Relaxed structures from a DFT study of Sc substituting for Al at the asymmetric 35.4° grain boundary (1 -4 1)/(-11 -4 5) (Σ27) in L12 Al3Sc

They can include metastable forms and reference structures, such as a clean host or a free molecule. Learned potentials proposed many of the starting structures, and made any amorphous part.

A form of the boundary (Al283Sc105), relaxed in r2SCAN:
388
Lattice="13.5538 0 0.0024 -6.1608 15.6828 0.0047 1.1485 -4.3806 32.2095" pbc="T T T"
Sc 6.777 0 0
Al -3.08 7.841 0
Sc -1.84 10.465 0.006
Al -0.603 13.095 0.003
Al -0.612 1.877 0.464
Al 0.616 4.494 0.463
Al 1.85 7.109 0.495
Al 3.089 9.725 0.493
Al 4.322 12.347 0.494
Al 5.546 14.953 0.492
Al 4.307 1.165 0.928
Sc 5.545 3.772 0.927
Al 6.778 6.393 0.927
Sc 8.016 9.003 0.964
Al -4.321 11.625 0.96
Sc -3.073 14.24 0.974
Al 10.465 3.033 1.429
Al -1.846 5.665 1.442
Al 9.233 0.438 1.461
Al -0.616 8.268 1.467
Al 0.631 10.892 1.475
Al 1.858 13.524 1.475
Sc 1.831 2.323 1.929
Al 3.085 4.93 1.947
Sc 4.315 7.55 1.925
Al 5.547 10.158 1.936
Al -5.557 15.396 1.941
Sc 6.762 12.786 1.975
Al 6.782 1.612 2.426
Al 7.998 4.194 2.414
Al 9.262 6.817 2.387
Al -3.061 9.443 2.401
Al -1.843 12.061 2.412
Al -0.604 14.721 2.424
Sc 11.686 0.86 2.885
Al -0.641 3.479 2.875
Sc 0.594 6.085 2.881
Sc 3.1 11.342 2.903
Al 1.839 8.687 2.955
Al 4.297 13.947 2.954
Al 4.347 2.704 3.307
Al 5.614 5.388 3.304
Al 6.794 7.98 3.345
Al 3.052 0.175 3.362
Al 8.021 10.614 3.378
Al -4.326 13.227 3.369
Sc 10.459 4.632 3.79
Sc -0.629 9.883 3.843
Al 9.223 2.03 3.88
Al 0.647 12.535 3.918
Sc 1.843 15.125 3.896
Al -1.793 7.254 3.994
Al 1.736 3.959 4.305
Al 4.321 9.11 4.341
Al 0.529 1.303 4.381
Al 3.036 6.573 4.404
Al 5.49 11.757 4.406
Al 6.725 14.406 4.401
Sc 9.278 8.418 4.716
Sc -1.853 13.716 4.732
Al 8.089 5.812 4.829
Al 5.567 0.614 4.907
Sc 6.748 3.26 4.937
Al -3.048 11.066 4.887
Al 11.7 2.484 5.247
Al 1.868 10.353 5.183
Al 4.251 4.4 5.35
Al 10.486 -0.128 5.386
Al -0.659 5.059 5.402
Al 2.991 12.997 5.442
Sc 2.964 1.898 5.659
Sc 5.635 6.904 5.736
Sc 0.632 7.647 5.713
Sc 7.934 12.251 5.734
Al -4.379 14.858 5.737
Al 6.78 9.5 5.777
Al -0.549 11.572 6.144
Al 9.237 3.641 6.23
Al 8.069 1.029 6.272
Al 10.533 6.182 6.297
Sc 4.245 10.559 6.828
Al 5.449 13.285 6.803
Al 0.172 3.021 6.893
Sc 2.13 5.083 6.928
Al 4.029 -0.287 6.96
Sc 12.972 0.21 7.008
Al 3.279 7.811 7.003
Sc -1.821 8.858 7.008
Al 9.211 10.159 7.018
Al 8.323 7.544 7.175
Sc 0.318 14.315 7.289
Al 10.57 1.769 7.542
Al 7.16 5.158 7.525
Sc -2.975 12.726 7.464
Al 1.272 9.724 7.597
Al 4.842 3.686 7.782
Al 2.159 12.276 7.936
Sc 9.501 -0.824 8.051
Al 6.852 10.859 8.072
Al 2.293 2.351 8.272
Sc -1.143 5.655 8.441
Al 1.191 7.144 8.544
Sc 7.508 2.544 8.673
Al 9.97 4.155 8.72
Sc 5.891 7.92 8.698
Al -0.376 11.783 8.733
Al 7.53 13.475 8.865
Al 4.925 1.129 8.968
Sc 2.272 -0.361 9.142
Al -2.642 10.439 9.166
Al 3.691 5.992 9.267
Al 8.57 9.054 9.338
Al -1.208 2.879 9.491
Al 1.204 4.505 9.568
Sc 4.864 12.306 9.553
Al 2.581 10.536 9.788
Al 7.273 -0.079 9.893
Al -1.352 14.071 9.923
Al 9.838 1.451 9.952
Al -2.517 7.819 9.965
Sc -0.07 9.234 9.998
Al 6.107 4.847 10.127
Sc 8.566 6.305 10.07
Al -3.738 12.622 10.311
Sc 3.659 3.302 10.486
Sc 12.313 0.138 10.596
Al 7.378 11.167 10.631
Al 1.159 1.779 10.653
Al 2.482 8.067 10.792
Al 4.901 9.653 10.764
Sc 1.215 12.932 10.934
Al 9.833 -1.249 10.978
Al 11.061 5.138 11.043
Al -0.064 6.618 10.998
Al 8.594 3.63 11.184
Al 6.147 2.133 11.33
Al -1.269 11.466 11.367
Al 3.687 0.603 11.512
Al 7.307 8.465 11.619
Al 1.189 -0.893 11.741
Sc -3.743 9.982 11.668
Sc 4.905 6.947 11.765
Al 2.43 5.474 11.921
Al 6.108 13.306 11.944
Sc -0.046 3.977 12.079
Al 3.651 11.802 12.118
Al 11.073 2.443 12.154
Al 1.205 10.305 12.297
Sc 8.554 0.961 12.388
Al 6.119 -0.565 12.457
Al -1.286 8.777 12.478
Al 9.804 7.282 12.567
Al 7.355 5.794 12.674
Sc -2.49 13.653 12.721
Al 4.892 4.305 12.856
Al 2.421 2.792 13.026
Al -4.955 12.173 12.952
Sc 6.127 10.666 13.144
Al -0.072 1.282 13.15
Al 3.662 9.141 13.247
Al 11.049 -0.207 13.309
Sc 1.189 7.637 13.409
Al 8.57 -1.714 13.487
Sc 9.821 4.626 13.642
Al -1.278 6.134 13.551
Al -0.016 12.499 13.678
Al 7.355 3.14 13.806
Sc 4.9 1.631 13.948
Al -2.482 11.007 13.935
Al 2.422 0.145 14.131
Al 8.571 9.48 14.097
Al 6.121 7.978 14.192
Sc 13.513 -1.363 14.321
Al 3.658 6.484 14.348
Al 1.198 4.982 14.504
Al 4.877 12.835 14.501
Al -1.271 3.483 14.631
Sc 2.426 11.319 14.692
Al 9.817 1.97 14.765
Al 7.348 0.464 14.934
Al -0.03 9.825 14.867
Sc -2.506 8.325 15.018
Al 4.897 -1.023 15.116
Al 8.585 6.806 15.139
Sc 6.123 5.314 15.279
Al -3.725 13.166 15.32
Al 3.659 3.819 15.442
Al 7.347 11.668 15.516
Sc 1.192 2.322 15.59
Al 12.276 0.81 15.735
Al 4.878 10.151 15.669
Al 2.426 8.657 15.827
Sc 9.802 -0.692 15.908
Al -0.043 7.156 15.98
Al 7.354 -2.184 16.105
Al -2.503 5.657 16.105
Al 8.59 4.158 16.231
Sc -1.255 12.006 16.303
Al 6.122 2.657 16.384
Al 3.67 1.163 16.541
Al -3.728 10.504 16.476
Sc 7.355 8.992 16.621
Al 1.2 -0.354 16.695
Al 4.888 7.495 16.769
Al 12.272 -1.852 16.891
Sc 2.424 6 16.931
Al -0.038 4.508 17.072
Al 3.651 12.337 17.095
Sc 11.053 2.989 17.193
Al 8.577 1.489 17.344
Al 1.2 10.85 17.276
Al -1.269 9.344 17.446
Sc 6.121 -0.005 17.519
Al 9.819 7.831 17.58
Al 3.67 -1.52 17.71
Al 7.35 6.333 17.707
Al 4.889 4.83 17.863
Sc -4.966 12.677 17.89
Al 2.427 3.336 18.019
Al -0.024 1.834 18.114
Al 6.125 11.169 18.08
Al 11.03 0.307 18.276
Sc 3.647 9.683 18.263
Al 1.192 8.174 18.405
Al 8.563 -1.185 18.533
Sc -1.273 6.688 18.569
Al 9.825 5.181 18.66
Al -0.023 13.029 18.723
Sc 7.358 3.678 18.802
Al -2.502 11.521 18.901
Al 4.886 2.173 18.964
Sc 2.421 0.648 19.067
Al 8.619 10.032 19.061
Al 6.126 8.522 19.185
Al 13.503 -0.859 19.259
Al 3.655 7.009 19.355
Sc 11.037 -2.339 19.49
Al 1.192 5.52 19.537
Al -1.257 4.032 19.644
Al 9.834 2.537 19.733
Sc -0.007 10.353 19.823
Al 2.428 11.879 19.754
Al 7.343 1.01 19.914
Al 4.896 -0.488 20.093
Sc 8.593 7.338 20.132
Al -2.525 8.871 20.057
Al 2.44 -1.991 20.267
Al 6.117 5.84 20.29
Sc 3.643 4.367 20.446
Sc 12.29 1.332 20.543
Al 7.358 12.207 20.47
Al 1.24 2.849 20.592
Al 4.86 10.712 20.698
Al 9.816 -0.152 20.844
Al 2.401 9.181 20.881
Al -0.047 7.684 21.026
Al 8.611 4.696 21.213
Al -2.514 6.176 21.168
Al -1.286 12.563 21.233
Sc 7.333 -1.618 21.277
Al 3.647 1.662 21.446
Al 6.065 3.247 21.418
Al 1.169 0.147 21.58
Al 7.388 9.536 21.558
Sc -3.766 11.176 21.615
Sc 4.888 8.012 21.725
Al 12.285 -1.308 21.9
Sc -0.019 5.009 22.141
Al 2.44 6.467 22.084
Sc 8.617 2.081 22.213
Al 11.064 3.495 22.246
Al 9.899 -2.757 22.288
Al -1.291 9.863 22.259
Al 1.274 11.394 22.318
Al 5.967 0.778 22.422
Al 7.344 6.809 22.642
Sc 3.683 -0.992 22.658
Al 9.755 8.435 22.72
Al -0.023 2.26 22.873
Al 4.856 5.322 22.943
Al 11.189 0.875 23.045
Sc 6.275 11.675 23.069
Al 3.622 10.185 23.242
Al 1.018 -2.161 23.346
Al 8.923 -0.468 23.478
Sc 2.656 3.394 23.513
Al -1.423 7.16 23.491
Sc 1.039 8.771 23.538
Al 7.356 4.171 23.667
Sc 9.69 5.659 23.77
Al 6.254 8.963 23.939
Al 1.695 0.455 24.139
Sc -0.953 12.138 24.16
Al 6.389 -0.962 24.275
Al 3.706 7.628 24.429
Al 7.275 1.591 24.614
Sc 11.522 -1.412 24.747
Al 1.387 6.156 24.685
Al -2.023 9.545 24.669
Sc 8.229 -3.001 24.922
Al 0.225 3.77 25.036
Al -0.664 1.155 25.193
Sc 10.368 2.456 25.203
Al 5.268 3.503 25.208
Sc -4.424 11.104 25.203
Sc 6.417 6.231 25.282
Al 8.375 8.293 25.318
Al 4.519 11.601 25.251
Al 3.098 -1.97 25.408
Sc 4.303 0.756 25.383
Al -1.986 5.132 25.914
Al 0.479 10.285 25.939
Al -0.69 7.673 25.981
Al 9.096 -0.258 26.066
Al 1.767 1.814 26.434
Al 12.926 -3.544 26.474
Sc 0.613 -0.937 26.477
Sc 7.915 3.667 26.498
Sc 2.912 4.41 26.474
Sc 5.583 9.417 26.552
Al 5.557 -1.683 26.769
Al 9.207 6.255 26.809
Al -1.939 11.442 26.825
Al 4.297 6.915 26.861
Al 6.68 0.961 27.028
Al -3.152 8.83 26.964
Al 11.595 0.248 27.324
Sc 1.799 8.055 27.274
Al 2.98 10.7 27.304
Al 0.458 5.502 27.382
Sc 10.4 -2.401 27.479
Sc -0.731 2.896 27.495
Al 1.822 -3.092 27.81
Al 3.057 -0.443 27.805
Al 5.511 4.741 27.807
Al 8.018 10.012 27.83
Al 4.226 2.204 27.87
Al 6.811 7.355 27.905
Al 10.34 4.06 28.217
Sc 6.704 -3.81 28.315
Al 7.9 -1.221 28.292
Al -0.676 9.284 28.331
Sc 9.176 1.432 28.368
Sc -1.912 6.682 28.42
Al 12.873 -1.913 28.842
Al 0.527 0.701 28.833
Al 5.495 11.139 28.849
Al 1.753 3.334 28.865
Al 2.934 5.926 28.907
Al 4.2 8.611 28.904
Al 4.25 -2.632 29.257
Sc 5.447 -0.028 29.308
Al 6.708 2.627 29.256
Sc 7.953 5.229 29.33
Al 9.189 7.835 29.336
Sc -3.139 10.455 29.325
Al 9.152 -3.406 29.787
Al 10.39 -0.747 29.799
Al 11.609 1.871 29.81
Al -0.715 4.497 29.824
Al 0.55 7.12 29.797
Al 1.766 9.702 29.785
Sc 1.785 -1.472 30.236
Al 14.105 -4.082 30.27
Al 3 1.156 30.275
Sc 4.233 3.764 30.286
Al 5.462 6.384 30.264
Sc 6.716 8.992 30.282
Al 6.689 -2.21 30.736
Al 7.916 0.422 30.736
Al 9.163 3.046 30.743
Al -0.686 10.876 30.75
Al 10.393 5.649 30.769
Al -1.918 8.281 30.782
Sc 11.621 -2.926 31.237
Sc 0.531 2.312 31.247
Al 12.868 -0.311 31.251
Al 1.769 4.921 31.284
Sc 3.002 7.542 31.284
Al 4.24 10.15 31.283
Al 3.001 -3.638 31.718
Al 4.226 -1.033 31.717
Al 5.458 1.589 31.718
Al 6.698 4.205 31.716
Al 7.931 6.82 31.747
Al 9.16 9.437 31.746
Al 9.15 -1.781 32.208
Sc 10.387 0.849 32.205

A form of the boundary (Al283Sc105), relaxed in r2SCAN:
388
Lattice="13.5538 0 0.0085 -6.1608 15.6828 0.0062 1.248 -4.3856 32.1676" pbc="T T T"
Al -3.08 7.841 0
Sc -1.809 10.482 0.008
Al -0.617 1.88 0.458
Al 0.614 4.496 0.452
Al 1.854 7.102 0.478
Al 3.094 9.728 0.495
Al 4.322 12.341 0.509
Al 5.548 14.95 0.496
Al 4.309 1.168 0.922
Sc 5.545 3.777 0.921
Al 6.77 6.393 0.931
Sc 8.014 9.001 0.973
Al -4.313 11.62 0.965
Sc -3.066 14.24 0.969
Al 10.459 3.042 1.427
Al -1.847 5.663 1.429
Al 9.229 0.441 1.464
Al -0.612 8.264 1.467
Al 0.633 10.896 1.478
Al 1.861 13.522 1.48
Sc 1.826 2.321 1.909
Al 3.077 4.928 1.927
Sc 4.31 7.55 1.939
Al -5.556 15.394 1.933
Al 5.546 10.158 1.952
Sc 6.765 12.783 1.986
Al 6.781 1.618 2.425
Al 7.989 4.202 2.426
Al 9.253 6.818 2.387
Al -3.046 9.444 2.404
Al -1.832 12.052 2.418
Al -0.598 14.717 2.42
Sc 11.683 0.858 2.872
Al -0.649 3.484 2.859
Sc 0.598 6.088 2.875
Al 1.857 8.699 2.907
Sc 3.095 11.332 2.929
Al 4.3 13.943 2.963
Al 3.055 0.174 3.343
Al 4.336 2.716 3.29
Al 5.604 5.386 3.314
Al 6.786 7.976 3.369
Al 8.024 10.607 3.38
Al -4.315 13.227 3.361
Sc 10.46 4.653 3.791
Al 9.222 2.042 3.882
Sc -0.586 9.852 3.869
Al 0.652 12.533 3.916
Sc 1.846 15.129 3.896
Al -1.799 7.258 3.987
Al 1.724 3.938 4.27
Al 0.52 1.307 4.357
Al 3.025 6.59 4.378
Al 4.325 9.116 4.369
Al 5.497 11.757 4.419
Al 6.732 14.409 4.404
Sc 9.289 8.416 4.708
Sc -1.847 13.725 4.729
Al 5.566 0.625 4.894
Al 8.067 5.819 4.862
Al -3.005 11.064 4.88
Sc 6.726 3.271 4.965
Al 11.688 2.496 5.223
Al 1.878 10.303 5.236
Al 10.5 -0.118 5.374
Al 4.206 4.404 5.358
Al -0.665 5.116 5.383
Al 0.662 7.638 5.394
Al 3.002 13.001 5.453
Sc 2.943 1.893 5.616
Sc 7.968 12.247 5.714
Al -4.369 14.863 5.733
Sc 5.573 6.892 5.772
Al 6.79 9.491 5.796
Al -0.519 11.606 6.144
Al 8.083 1.038 6.255
Al 9.237 3.675 6.251
Al 10.503 6.198 6.294
Al 0.198 3.049 6.825
Sc 2.033 5.191 6.824
Al 5.482 13.304 6.799
Al 4.047 -0.238 6.938
Sc -1.627 8.81 6.913
Sc 4.253 10.584 6.856
Sc 12.995 0.243 7
Al 3.172 7.881 6.953
Al 9.274 10.134 6.993
Al 8.331 7.524 7.168
Sc 0.328 14.35 7.305
Al 10.585 1.78 7.523
Sc -2.949 12.743 7.455
Al 4.918 3.383 7.625
Al 7.027 5.175 7.582
Al 1.357 9.765 7.682
Sc 9.537 -0.791 8.048
Al 6.914 10.922 8.048
Al 2.198 12.34 7.971
Al 0.737 7.31 8.104
Al 2.306 2.395 8.229
Sc -1.224 5.517 8.427
Sc 7.574 2.5 8.664
Al 4.308 5.812 8.662
Sc 5.967 8.091 8.674
Al -0.329 11.821 8.731
Al 9.974 4.075 8.78
Al 7.581 13.5 8.854
Al 4.984 1.07 9.018
Sc 2.321 -0.346 9.133
Al -2.583 10.425 9.107
Al 8.638 9.065 9.32
Al -1.144 2.819 9.462
Al 1.263 4.603 9.503
Sc 4.914 12.34 9.549
Al 7.332 -0.081 9.916
Al -2.469 7.8 9.919
Al 2.573 10.639 9.874
Al 9.904 1.434 9.954
Sc 8.615 6.293 10.043
Sc 2.714 7.826 10
Sc -0.068 9.277 9.978
Al -1.312 14.075 9.952
Al 6.262 4.712 10.212
Al -3.693 12.621 10.29
Sc 3.723 3.367 10.415
Sc 12.378 0.132 10.603
Al 1.228 1.795 10.631
Al 7.412 11.148 10.612
Al 4.917 9.663 10.774
Al -0.013 6.646 10.931
Al 9.883 -1.234 10.981
Al 11.103 5.141 11.048
Sc 1.248 12.966 10.967
Al 8.658 3.607 11.205
Al 6.196 2.12 11.333
Al -1.234 11.485 11.347
Al 3.731 0.628 11.508
Al 7.382 8.466 11.604
Sc -3.679 9.986 11.639
Al 1.249 -0.883 11.729
Sc 5.006 6.904 11.667
Al 2.486 5.489 11.921
Al 6.166 13.309 11.936
Sc 0.007 3.977 12.034
Al 3.703 11.829 12.122
Al 11.136 2.439 12.155
Al 1.263 10.301 12.261
Sc 8.608 0.959 12.398
Al 6.164 -0.554 12.471
Al 9.854 7.282 12.544
Al -1.238 8.773 12.452
Al 7.427 5.784 12.664
Sc -2.444 13.659 12.711
Al 4.944 4.297 12.837
Al -4.902 12.171 12.933
Al 2.485 2.81 12.991
Al -0.009 1.293 13.134
Al 3.696 9.12 13.138
Sc 6.182 10.672 13.127
Al 11.109 -0.203 13.305
Sc 1.244 7.641 13.34
Al 8.625 -1.707 13.492
Al -1.212 6.139 13.515
Sc 9.884 4.627 13.641
Al 0.035 12.499 13.667
Al 7.412 3.145 13.801
Al -2.433 11.006 13.913
Sc 4.955 1.641 13.955
Al 2.48 0.155 14.12
Al 6.165 7.974 14.149
Al 8.625 9.479 14.07
Sc 13.574 -1.359 14.303
Al 3.717 6.494 14.303
Al 1.266 4.993 14.461
Al 4.935 12.837 14.492
Al -1.203 3.491 14.606
Sc 2.484 11.315 14.668
Al 9.878 1.976 14.761
Al 0.025 9.817 14.832
Al 7.403 0.471 14.934
Sc -2.459 8.322 14.993
Al 4.95 -1.019 15.104
Al 8.638 6.805 15.118
Sc 6.177 5.318 15.259
Al -3.672 13.166 15.301
Al 3.72 3.832 15.427
Al 7.404 11.667 15.494
Sc 1.26 2.334 15.573
Al 4.929 10.142 15.63
Al 12.34 0.817 15.718
Al 2.483 8.646 15.773
Sc 9.86 -0.684 15.896
Al 0.019 7.154 15.933
Al 7.411 -2.182 16.085
Al -2.446 5.659 16.085
Al 8.643 4.164 16.236
Sc -1.199 12.002 16.274
Al 6.178 2.672 16.396
Al 3.733 1.176 16.54
Al -3.679 10.501 16.452
Sc 7.401 8.984 16.597
Al 1.258 -0.349 16.676
Al 4.942 7.486 16.742
Al 12.333 -1.848 16.869
Sc 2.485 6 16.911
Al 0.023 4.513 17.051
Al 3.711 12.337 17.066
Sc 11.12 2.996 17.176
Al 1.258 10.847 17.235
Al 8.636 1.501 17.337
Al -1.216 9.342 17.409
Sc 6.177 0.003 17.502
Al 9.865 7.827 17.563
Al 3.726 -1.519 17.678
Al 7.395 6.325 17.709
Al 4.944 4.824 17.867
Sc -4.913 12.677 17.867
Al 2.497 3.344 18.021
Al 6.181 11.162 18.05
Al 0.037 1.838 18.099
Sc 3.706 9.677 18.215
Al 11.095 0.312 18.257
Al 1.249 8.173 18.368
Al 8.626 -1.181 18.503
Sc -1.223 6.691 18.528
Al 9.873 5.179 18.655
Al 0.036 13.025 18.678
Sc 7.417 3.676 18.829
Al -2.447 11.521 18.864
Sc 2.48 0.646 19.042
Al 4.966 2.198 19.032
Al 8.67 10.024 19.035
Al 13.564 -0.853 19.236
Al 6.176 8.508 19.179
Al 3.718 7.021 19.332
Sc 11.106 -2.341 19.459
Al 1.235 5.534 19.506
Al -1.193 4.036 19.626
Al 9.899 2.545 19.718
Al 2.497 11.872 19.698
Sc 0.053 10.359 19.771
Al 7.398 1.017 19.909
Al 4.958 -0.511 20.048
Al -2.475 8.879 20.015
Sc 8.655 7.341 20.136
Al 2.496 -1.991 20.234
Al 6.175 5.829 20.249
Al 7.412 12.201 20.44
Sc 12.34 1.332 20.531
Sc 3.656 4.414 20.503
Al 1.28 2.852 20.565
Al 4.93 10.689 20.661
Al 9.895 -0.167 20.822
Al 2.466 9.198 20.836
Al 0.003 7.711 20.964
Al -2.442 6.177 21.121
Sc 7.413 -1.648 21.202
Al 8.675 4.671 21.239
Al -1.222 12.552 21.189
Al 3.744 1.655 21.395
Al 7.433 9.523 21.539
Al 1.249 0.17 21.558
Sc -3.717 11.185 21.566
Sc 4.939 7.95 21.755
Al 12.354 -1.303 21.879
Al 2.399 6.605 21.958
Sc 0.047 5.025 22.127
Al 9.973 -2.757 22.218
Sc 8.729 2.041 22.191
Sc 5.947 3.491 22.17
Al -1.243 9.884 22.216
Al 6.089 0.679 22.295
Al 11.13 3.518 22.25
Al 1.329 11.399 22.254
Sc 3.747 -1.022 22.62
Al 7.398 6.715 22.666
Al 9.805 8.499 22.707
Al 0.023 2.253 22.849
Sc 6.34 11.664 23.037
Al 11.244 0.893 23.063
Al 3.677 10.248 23.152
Al 1.08 -2.182 23.316
Al 8.99 -0.504 23.439
Al -1.313 7.243 23.39
Sc 2.694 3.227 23.496
Al 4.354 5.506 23.508
Sc 1.088 8.818 23.505
Sc 9.885 5.801 23.742
Al 6.355 8.923 23.941
Al 1.748 0.396 24.122
Al 7.924 4.007 24.065
Sc -0.876 12.109 24.122
Al 6.463 -1.022 24.199
Al 7.304 1.553 24.488
Al 3.743 7.935 24.545
Al 1.634 6.142 24.588
Al -1.924 9.538 24.647
Sc 11.611 -1.425 24.715
Sc 8.334 -3.032 24.864
Al 0.33 3.794 25.001
Al -0.613 1.184 25.176
Al 5.489 3.437 25.217
Sc -4.334 11.074 25.169
Al 4.614 11.556 25.231
Sc 4.409 0.734 25.314
Sc 10.289 2.508 25.257
Sc 6.628 6.127 25.345
Al 8.463 8.269 25.345
Al 3.179 -1.986 25.371
Al -1.841 5.12 25.876
Al -0.576 7.643 25.919
Al 0.579 10.28 25.914
Al 9.18 -0.288 26.026
Al 13.03 -3.545 26.437
Al 1.871 1.827 26.374
Sc 3.089 4.426 26.397
Sc 0.693 -0.93 26.455
Sc 5.718 9.425 26.553
Al 5.66 -1.683 26.717
Al 8 3.68 26.775
Al 9.326 6.202 26.786
Al 4.455 6.914 26.811
Al -1.839 11.436 26.795
Al 6.783 1.015 26.934
Al -3.027 8.821 26.947
Sc 1.935 8.047 27.205
Al 11.666 0.253 27.29
Al 0.594 5.499 27.308
Al 3.095 10.692 27.275
Sc 10.508 -2.407 27.44
Sc -0.627 2.901 27.462
Al 1.929 -3.091 27.766
Al 3.164 -0.44 27.75
Al 4.336 2.202 27.801
Al 5.636 4.727 27.792
Al 8.141 10.011 27.812
Al 6.937 7.38 27.9
Al 10.46 4.06 28.183
Sc 6.815 -3.811 28.274
Al 8.009 -1.215 28.254
Sc 9.248 1.466 28.3
Al -0.561 9.276 28.288
Sc -1.799 6.665 28.378
Al 12.976 -1.909 28.809
Al 0.637 0.711 28.79
Al 1.875 3.342 28.8
Al 5.606 11.144 28.826
Al 3.057 5.932 28.856
Al 4.326 8.602 28.88
Al 4.362 -2.626 29.207
Sc 5.566 -0.014 29.241
Al 6.804 2.619 29.262
Sc 8.063 5.23 29.295
Al 9.31 7.834 29.31
Sc -3.021 10.46 29.298
Al 9.259 -3.399 29.749
Al 0.672 7.116 29.743
Al 1.88 9.699 29.745
Al 10.493 -0.734 29.752
Al 11.707 1.874 29.766
Al -0.592 4.5 29.783
Al 14.217 -4.077 30.236
Sc 1.896 -1.465 30.184
Al 3.115 1.16 30.217
Sc 4.352 3.768 30.231
Al 5.584 6.39 30.243
Sc 6.835 8.997 30.261
Al 6.8 -2.204 30.69
Al 8.029 0.422 30.691
Al 9.273 3.054 30.702
Al 10.508 5.655 30.74
Al -1.797 8.276 30.743
Al -0.568 10.877 30.705
Sc 11.727 -2.922 31.201
Al 12.974 -0.302 31.205
Sc 0.648 2.317 31.196
Al 1.891 4.925 31.238
Sc 3.116 7.541 31.249
Al 4.352 10.15 31.248
Al 3.114 -3.632 31.674
Al 4.339 -1.024 31.661
Al 5.568 1.59 31.675
Al 6.807 4.216 31.692
Al 8.047 6.822 31.718
Al 9.278 9.437 31.712
Sc 8.025 -4.386 32.168
Al 9.244 -1.781 32.165
Sc 10.471 0.836 32.162
Al 0.665 8.714 32.172
